Relaxed structures from a DFT study of Si on Ga's site at the As core of the 90° Shockley partial in GaAs (F-43m)

They can include metastable forms and reference structures, such as a clean host or a free molecule. Learned potentials proposed many of the starting structures, and made any amorphous part.

The defect in the dipole's cell (As288Ga287Si, charge -3), relaxed in r2SCAN:
576
Lattice="19.6274 -19.6999 0.0151 21.968 19.6999 -0.0305 0 0 16.0337" pbc="T T T"
Ga 22.727 -16 0.039
As 15.67 -13.556 0.04
As 22.624 -13.543 0.023
Ga 17.987 -12.727 0.035
Ga 24.903 -12.684 0.006
As 10.981 -10.267 0.036
As 17.962 -10.261 0.022
Ga 13.31 -9.427 0.014
Ga 20.28 -9.441 0.012
As 20.315 -6.98 0.005
Ga 8.596 -6.121 0.031
Ga 15.696 -6.143 0.007
As 8.505 -3.663 0.034
As 15.823 -3.685 -0.002
Ga 31.774 -2.961 0.016
Ga 3.82 -2.871 0.045
Ga 18.182 -2.868 -0.003
As 18.525 -0.423 -0.005
As 7.635 2.879 -0.004
Ga 30.608 3.591 0.015
Ga 37.73 3.672 0.039
Ga 16.644 3.759 -0.009
As 30.605 6.088 0.005
As 16.712 6.195 -0.01
As 23.586 6.159 -0.012
Ga 32.945 6.933 0.017
Ga 19.005 7.003 -0.011
Ga 25.923 6.965 -0.009
As 25.95 9.43 -0.001
As 19.021 9.451 -0.004
Ga 14.43 10.219 -0.004
Ga 21.324 10.266 -0.002
Ga 28.278 10.252 0.008
As 14.393 12.653 0.012
As 21.285 12.717 0.007
As 28.248 12.719 0.005
Ga 16.659 13.511 0.024
Ga 23.589 13.539 0.007
As 23.484 15.992 0.015
Ga 18.835 16.838 0.045
As 20.443 -16.829 0.054
As 36.167 -3.718 0.078
As 3.5 -0.417 0.124
As 38.193 -0.417 0.055
Ga 35.81 0.293 0.124
Ga 1.173 0.416 0.092
Ga 7.92 0.397 0.074
As 35.425 2.776 0.057
As 32.249 -0.654 0.3
Ga 13.885 0.624 0.271
Ga 11.646 0.613 1.311
As 12.238 -3.571 1.862
Ga 28.46 -2.919 1.95
As 28.715 -0.468 1.887
Ga 24.321 0.417 1.924
As 10.974 2.935 1.9
Ga 8.711 7.024 1.944
As 19.169 -13.54 2.036
As 26.053 -13.501 1.994
Ga 14.463 -12.766 2.044
Ga 21.471 -12.72 2.025
As 14.462 -10.275 2.027
As 21.435 -10.264 2.014
As 28.316 -10.244 1.977
Ga 30.628 -9.479 1.983
Ga 9.819 -9.4 2.04
Ga 16.793 -9.442 2.027
Ga 23.735 -9.434 2.005
As 30.621 -7.052 1.975
As 16.833 -6.97 2.025
As 23.76 -6.983 1.997
As 9.828 -6.904 2.03
Ga 19.169 -6.155 2.011
Ga 26.065 -6.17 1.981
Ga 32.913 -6.247 2.049
Ga 12.175 -6.055 1.955
As 19.296 -3.694 2.011
As 26.154 -3.72 1.971
Ga 21.635 -2.858 1.988
Ga 14.679 -2.81 1.982
As 21.957 -0.409 1.98
Ga 17.493 0.415 2.024
Ga 39.305 0.418 2.048
As 31.711 2.725 2.05
As 4.249 2.871 2.028
As 17.717 2.874 1.995
As 24.64 2.866 1.971
Ga 34.16 3.522 2.049
Ga 27.027 3.645 1.97
Ga 20.022 3.705 1.994
Ga 6.499 3.757 1.976
Ga 13.216 3.826 1.965
As 34.102 6.044 2.022
As 27.094 6.125 1.987
As 13.273 6.244 1.99
As 20.128 6.164 1.995
Ga 29.446 6.93 2.018
Ga 15.577 6.995 1.995
Ga 22.442 6.985 1.995
As 15.58 9.429 2
As 22.474 9.444 2.004
As 29.464 9.423 2.01
Ga 17.869 10.254 2.002
Ga 24.792 10.266 2.005
As 17.831 12.702 2.011
As 24.765 12.727 2.014
Ga 20.12 13.53 2.011
Ga 27.083 13.563 2.016
As 20.011 15.977 2.02
Ga 22.292 16.819 2.016
As 21.997 19.274 2.031
As 16.985 -16.828 2.064
Ga 19.281 -15.996 2.055
As 32.901 -3.803 2.065
As 5.032 -3.675 2.055
Si 35.095 -2.889 2.061
Ga 7.351 -2.796 2.085
As 34.691 -0.565 2.147
As 15.206 -0.399 2.058
Ga 31.048 0.304 2.124
Ga 4.68 0.424 2.108
As 7.058 -0.339 2.226
As 11.756 -0.361 3.639
As 29.492 -3.895 3.928
Ga 11.19 -2.751 3.923
Ga 27.669 0.361 3.911
Ga 9.863 3.805 3.931
As 9.851 6.236 3.939
Ga 22.731 -16 4.048
As 15.679 -13.556 4.045
As 22.62 -13.547 4.029
Ga 17.994 -12.728 4.039
Ga 24.91 -12.72 4.013
As 10.98 -10.274 4.039
As 17.967 -10.265 4.027
As 24.867 -10.273 4.005
Ga 27.163 -9.467 3.986
Ga 13.3 -9.399 4.021
Ga 20.283 -9.444 4.018
As 20.319 -6.986 4.01
As 27.161 -7.036 3.983
As 13.319 -6.905 3.995
Ga 29.47 -6.303 3.975
Ga 22.631 -6.154 3.998
Ga 15.673 -6.113 4.027
Ga 8.675 -6.009 4.042
As 22.747 -3.7 3.989
As 36.192 -3.722 4.013
As 15.77 -3.645 4.033
As 8.703 -3.5 4.05
Ga 3.787 -2.879 4.047
Ga 25.065 -2.876 3.973
Ga 18.152 -2.849 4.013
As 25.343 -0.427 3.963
Ga 35.946 0.319 4.034
Ga 14.054 0.398 4.046
Ga 20.853 0.422 4.011
As 28.154 2.805 3.995
As 35.446 2.784 4.038
As 14.287 2.874 3.954
As 21.154 2.875 3.993
As 7.581 2.997 4.004
Ga 16.583 3.691 3.994
Ga 23.495 3.697 3.981
Ga 37.741 3.677 4.03
As 16.683 6.147 3.998
As 30.599 6.077 4.039
As 23.6 6.161 3.992
Ga 32.943 6.924 4.022
Ga 12.141 7.026 3.992
Ga 18.981 6.976 4
Ga 25.937 6.977 3.989
As 12.131 9.449 3.989
As 19.006 9.431 4.007
As 25.973 9.45 4.002
Ga 14.437 10.215 4.007
Ga 21.31 10.256 4.008
Ga 28.307 10.291 4.01
As 14.41 12.641 4.027
As 21.27 12.71 4.018
As 28.309 12.778 4.012
Ga 16.671 13.51 4.006
Ga 23.573 13.533 4.015
As 23.458 15.986 4.023
Ga 18.86 16.835 4.013
As 20.441 -16.829 4.06
Ga 31.726 -3.01 4.09
As 3.46 -0.422 4.052
As 18.506 -0.405 4.07
As 38.287 -0.419 4.088
Ga 1.136 0.414 4.056
Ga 30.587 3.575 4.052
Ga 8.087 0.61 4.309
As 31.244 -0.618 4.414
Ga 10.322 0.605 5.341
As 28.951 -0.605 5.74
Ga 28.452 -2.99 5.919
As 10.949 2.929 5.912
As 19.163 -13.543 6.047
As 26.046 -13.505 6.031
Ga 14.502 -12.72 6.045
Ga 21.467 -12.725 6.036
As 21.43 -10.268 6.024
As 28.308 -10.259 5.99
As 14.481 -10.245 6.023
Ga 30.609 -9.471 6.007
Ga 9.82 -9.406 6.043
Ga 16.809 -9.432 6.028
Ga 23.731 -9.439 6.007
As 30.597 -7.05 6.002
As 16.846 -6.969 6.017
As 23.753 -6.99 6.001
As 9.827 -6.91 6.043
Ga 32.893 -6.263 6.041
Ga 19.178 -6.155 6.013
Ga 26.061 -6.188 5.988
Ga 12.172 -6.058 6.019
As 5.003 -3.704 6.04
As 19.305 -3.699 6.004
As 26.143 -3.744 5.971
As 12.226 -3.568 6.015
Ga 21.641 -2.865 5.996
Ga 7.309 -2.816 6.033
As 21.961 -0.417 6.003
Ga 24.282 0.428 5.977
As 4.239 2.874 6.04
As 17.695 2.869 6.004
As 24.624 2.875 5.99
Ga 34.251 3.647 6.045
Ga 13.238 3.724 5.968
Ga 20.015 3.693 5.995
Ga 26.995 3.681 5.976
Ga 6.501 3.755 6.033
As 27.082 6.149 6
As 34.157 6.127 6.026
As 13.261 6.172 5.981
As 20.123 6.155 6.002
Ga 8.71 7.006 5.959
Ga 15.558 6.977 6.001
Ga 22.44 6.975 5.997
Ga 29.434 6.952 6.024
As 15.572 9.418 6.013
As 22.469 9.435 6.008
As 29.459 9.437 6.019
Ga 17.858 10.263 6.006
Ga 24.788 10.252 6.007
As 17.818 12.716 6.019
As 24.752 12.712 6.015
Ga 20.111 13.539 6.023
Ga 27.068 13.542 6.01
As 19.99 15.988 6.031
Ga 22.28 16.824 6.03
As 16.968 -16.829 6.079
Ga 19.27 -16.002 6.066
As 32.846 -3.849 6.062
Ga 35.034 -2.854 6.053
Ga 14.635 -2.781 6.06
As 6.766 -0.404 6.11
As 34.826 -0.411 6.056
Ga 4.487 0.411 6.086
Ga 17.317 0.423 6.068
Ga 39.337 0.421 6.105
As 31.904 2.823 6.058
As 22.047 19.286 6.066
As 14.924 -0.329 6.199
Ga 32.462 0.41 6.219
As 10.207 -0.388 7.647
Ga 27.86 0.382 7.818
Ga 10.814 -2.777 7.925
As 25.457 -0.424 7.92
Ga 9.876 3.776 7.931
As 22.623 -13.544 8.04
Ga 24.901 -12.686 8.023
As 17.964 -10.257 8.038
As 24.866 -10.247 8.014
Ga 27.167 -9.451 7.993
Ga 13.311 -9.427 8.031
Ga 20.282 -9.438 8.029
As 20.317 -6.979 8.022
As 27.171 -7.017 7.995
As 13.35 -6.949 8.002
Ga 22.634 -6.153 8.009
Ga 29.47 -6.234 8.001
Ga 8.596 -6.122 8.048
Ga 15.697 -6.143 8.024
As 29.489 -3.813 7.965
As 15.824 -3.685 8.015
As 22.757 -3.695 7.999
As 36.191 -3.725 8.044
Ga 18.183 -2.868 8.014
Ga 25.082 -2.864 7.976
As 18.524 -0.422 8.012
Ga 20.846 0.423 7.994
As 28.188 2.833 7.952
As 7.635 2.878 8.013
As 21.141 2.875 8.003
As 14.363 3.005 8.004
Ga 30.607 3.591 8.036
Ga 23.481 3.7 7.995
Ga 16.644 3.761 8.008
As 30.605 6.089 8.022
As 9.844 6.209 7.959
As 16.711 6.197 8.008
As 23.586 6.16 8.007
Ga 32.948 6.93 8.032
Ga 12.141 6.993 7.982
Ga 19.003 7.011 8.005
Ga 25.922 6.966 8.009
As 12.133 9.421 7.984
As 25.949 9.431 8.017
As 19.016 9.46 8.013
Ga 14.428 10.23 8.015
Ga 21.32 10.27 8.013
Ga 28.277 10.253 8.025
As 14.395 12.661 8.039
As 21.278 12.722 8.025
As 28.247 12.72 8.022
Ga 16.661 13.536 8.023
Ga 23.583 13.541 8.023
As 23.473 15.993 8.029
Ga 18.827 16.826 8.04
As 20.441 -16.831 8.072
Ga 22.724 -16.001 8.056
As 15.675 -13.546 8.057
Ga 17.991 -12.721 8.052
As 10.982 -10.269 8.051
As 8.504 -3.663 8.052
Ga 31.755 -2.991 8.063
Ga 3.812 -2.872 8.06
As 3.499 -0.418 8.141
As 38.184 -0.423 8.078
Ga 1.173 0.415 8.113
Ga 7.919 0.396 8.091
As 35.434 2.803 8.062
Ga 37.736 3.685 8.055
Ga 35.805 0.323 8.174
As 32.22 -0.669 8.322
Ga 13.885 0.624 8.287
Ga 11.646 0.614 9.328
As 12.238 -3.571 9.879
As 28.716 -0.473 9.9
Ga 24.316 0.416 9.941
As 10.974 2.936 9.917
As 26.049 -13.506 10.011
Ga 21.47 -12.721 10.041
As 14.464 -10.271 10.043
As 21.434 -10.265 10.031
As 28.306 -10.255 9.994
Ga 30.617 -9.491 10
Ga 16.794 -9.439 10.044
Ga 23.734 -9.435 10.022
As 30.605 -7.072 9.992
As 16.834 -6.968 10.042
As 23.757 -6.985 10.013
As 9.828 -6.905 10.046
Ga 19.17 -6.154 10.028
Ga 26.062 -6.173 9.997
Ga 12.175 -6.056 9.972
As 19.299 -3.693 10.028
As 26.148 -3.723 9.987
Ga 21.638 -2.859 10.004
Ga 28.455 -2.924 9.966
Ga 14.679 -2.81 9.999
As 21.954 -0.41 9.997
Ga 17.494 0.415 10.041
As 4.245 2.868 10.045
As 17.717 2.875 10.012
As 24.64 2.866 9.988
Ga 27.026 3.647 9.986
Ga 20.021 3.709 10.011
Ga 6.496 3.754 9.993
Ga 13.216 3.827 9.982
As 34.104 6.047 10.038
As 27.094 6.126 10.004
As 13.273 6.245 10.007
As 20.125 6.169 10.012
Ga 29.446 6.931 10.034
Ga 8.706 7.017 9.96
Ga 15.576 7 10.012
Ga 22.44 6.989 10.012
As 15.579 9.433 10.016
As 22.47 9.448 10.021
As 29.464 9.424 10.027
Ga 17.863 10.273 10.019
Ga 24.789 10.268 10.022
As 17.817 12.719 10.028
As 24.759 12.73 10.031
Ga 20.107 13.539 10.028
Ga 27.079 13.564 10.033
As 19.996 15.983 10.037
Ga 22.277 16.816 10.033
As 21.993 19.273 10.049
As 16.98 -16.83 10.082
Ga 19.276 -15.998 10.072
As 19.168 -13.54 10.053
Ga 14.464 -12.761 10.061
Ga 9.82 -9.402 10.057
Ga 32.883 -6.236 10.068
As 32.859 -3.821 10.081
As 5.024 -3.675 10.072
Ga 7.346 -2.796 10.102
Ga 35.085 -2.83 10.072
As 34.618 -0.452 10.148
As 15.206 -0.399 10.075
Ga 31.047 0.315 10.15
Ga 4.678 0.421 10.125
Ga 39.298 0.41 10.069
As 31.717 2.73 10.067
Ga 34.17 3.525 10.065
As 7.057 -0.34 10.243
As 11.756 -0.361 11.655
Ga 11.19 -2.751 11.939
Ga 27.664 0.363 11.915
Ga 9.863 3.805 11.948
As 22.618 -13.548 12.047
Ga 24.908 -12.723 12.03
As 17.969 -10.261 12.044
As 24.863 -10.276 12.022
Ga 27.158 -9.472 12.003
Ga 13.301 -9.398 12.038
Ga 20.284 -9.442 12.035
As 20.32 -6.985 12.027
As 27.153 -7.042 12.001
As 13.32 -6.905 12.012
Ga 29.461 -6.31 11.988
Ga 22.632 -6.153 12.016
Ga 15.674 -6.113 12.044
As 29.461 -3.903 11.957
As 22.749 -3.7 12.007
As 15.771 -3.644 12.049
Ga 25.067 -2.877 11.992
Ga 18.153 -2.849 12.029
As 25.34 -0.427 11.979
Ga 20.852 0.422 12.028
Ga 35.919 0.353 12.015
As 28.154 2.805 12.009
As 14.287 2.874 11.97
As 21.153 2.875 12.008
As 7.581 2.997 12.021
Ga 16.583 3.692 12.01
Ga 23.494 3.698 11.997
Ga 37.745 3.69 12.048
As 16.682 6.148 12.014
As 9.851 6.235 11.955
As 23.599 6.162 12.008
Ga 32.946 6.923 12.039
Ga 12.141 7.026 12.009
Ga 18.979 6.984 12.017
Ga 25.936 6.978 12.006
As 12.131 9.448 12.005
As 19.001 9.441 12.025
As 25.972 9.451 12.018
Ga 14.436 10.224 12.022
Ga 21.305 10.261 12.026
Ga 28.306 10.292 12.026
As 14.413 12.647 12.035
As 21.263 12.715 12.035
As 28.308 12.779 12.028
Ga 16.673 13.538 12.04
Ga 23.567 13.535 12.033
As 23.447 15.987 12.044
As 20.438 -16.83 12.077
Ga 22.728 -16.001 12.065
As 15.684 -13.546 12.062
Ga 17.997 -12.722 12.055
As 10.981 -10.274 12.057
Ga 8.675 -6.01 12.058
As 36.212 -3.725 12.077
As 8.701 -3.501 12.065
Ga 31.7 -3.039 12.079
Ga 3.778 -2.88 12.066
As 3.458 -0.423 12.07
As 18.506 -0.404 12.087
As 38.26 -0.427 12.097
Ga 1.134 0.412 12.071
Ga 14.054 0.399 12.063
As 35.45 2.816 12.068
Ga 30.587 3.579 12.064
As 30.599 6.079 12.055
Ga 18.85 16.822 12.052
Ga 8.087 0.61 12.326
As 31.241 -0.637 12.425
Ga 10.322 0.605 13.358
As 28.946 -0.606 13.742
Ga 28.446 -2.989 13.947
As 10.949 2.929 13.929
As 26.046 -13.505 14.047
As 21.429 -10.268 14.041
As 28.308 -10.259 14.006
As 14.481 -10.245 14.041
Ga 30.609 -9.472 14.021
Ga 16.808 -9.431 14.046
Ga 23.73 -9.44 14.025
As 30.596 -7.051 14.015
As 16.846 -6.969 14.034
As 23.753 -6.99 14.02
Ga 32.892 -6.264 14.043
Ga 19.178 -6.155 14.03
Ga 26.06 -6.188 14.006
Ga 12.172 -6.058 14.036
As 19.305 -3.699 14.021
As 26.138 -3.744 13.997
As 12.225 -3.568 14.031
Ga 21.641 -2.865 14.013
Ga 7.309 -2.816 14.049
As 21.962 -0.417 14.019
As 34.817 -0.41 14.047
Ga 24.283 0.428 13.993
As 17.695 2.869 14.02
As 24.624 2.875 14.007
Ga 13.238 3.723 13.985
Ga 20.015 3.693 14.01
Ga 26.996 3.681 13.991
Ga 6.501 3.755 14.049
As 27.083 6.149 14.016
As 13.261 6.172 13.998
As 20.123 6.155 14.016
Ga 8.71 7.006 13.976
Ga 15.558 6.976 14.017
Ga 22.44 6.975 14.013
Ga 29.434 6.953 14.04
As 15.572 9.417 14.026
As 22.47 9.435 14.023
As 29.459 9.438 14.035
Ga 17.858 10.263 14.033
Ga 24.788 10.252 14.024
As 17.818 12.717 14.046
As 24.752 12.712 14.03
Ga 20.111 13.539 14.047
Ga 27.068 13.542 14.027
As 16.967 -16.829 14.095
Ga 19.269 -16.002 14.083
As 19.163 -13.543 14.064
Ga 14.501 -12.719 14.062
Ga 21.467 -12.725 14.053
Ga 9.82 -9.406 14.059
As 9.827 -6.91 14.06
As 32.843 -3.849 14.062
As 5.003 -3.704 14.055
Ga 35.031 -2.853 14.055
Ga 14.635 -2.781 14.077
As 6.766 -0.404 14.128
Ga 4.487 0.411 14.102
Ga 17.316 0.423 14.085
Ga 39.33 0.42 14.096
As 31.901 2.823 14.07
As 4.239 2.874 14.057
Ga 34.248 3.649 14.069
As 34.155 6.128 14.05
As 19.989 15.988 14.068
Ga 22.279 16.825 14.061
As 22.043 19.286 14.081
As 14.924 -0.329 14.216
Ga 32.451 0.409 14.22
As 10.207 -0.388 15.663
Ga 27.87 0.381 15.83
Ga 10.815 -2.777 15.941
As 25.463 -0.423 15.935
Ga 9.876 3.777 15.948
As 24.869 -10.245 16.031
Ga 27.171 -9.447 16.01
As 27.177 -7.012 16.013
As 13.35 -6.949 16.019
Ga 22.633 -6.153 16.027
Ga 29.477 -6.229 16.014
As 29.508 -3.807 15.991
As 22.754 -3.695 16.019
Ga 25.078 -2.863 15.996
Ga 20.847 0.423 16.01
As 28.189 2.833 15.967
As 21.142 2.874 16.019
As 14.363 3.005 16.021
Ga 23.482 3.7 16.011
As 9.844 6.21 15.976
Ga 12.141 6.992 15.999
As 12.133 9.422 16
